Relaxed structures from a DFT study of gaseous MoHF4; name: tetrafluorohydridomolybdenum

They can include metastable forms and fragments. An ion may have rearranged or come apart. Learned potentials proposed many of the starting structures.

The cation of MoHF4 (4 F, 1 H and 1 Mo atoms, charge +1, singlet), relaxed in ωB97X-D3(BJ):
6
pbc="F F F"
Mo 0.532 0.472 0.178
H -1.346 -1.422 -0.57
F -1.277 -0.576 -0.156
F 1.322 -0.964 -0.607
F 0.252 1.939 -0.819
F 0.518 0.55 1.973

The anion of MoHF4 (4 F, 1 H and 1 Mo atoms, charge -1, triplet), relaxed in ωB97X-D3(BJ):
6
pbc="F F F"
Mo 0.044 0.068 0.13
H -0.434 -0.67 -1.278
F -0.585 -1.332 1.295
F 1.803 -0.719 0.162
F 0.78 1.634 -0.72
F -1.609 1.019 0.411
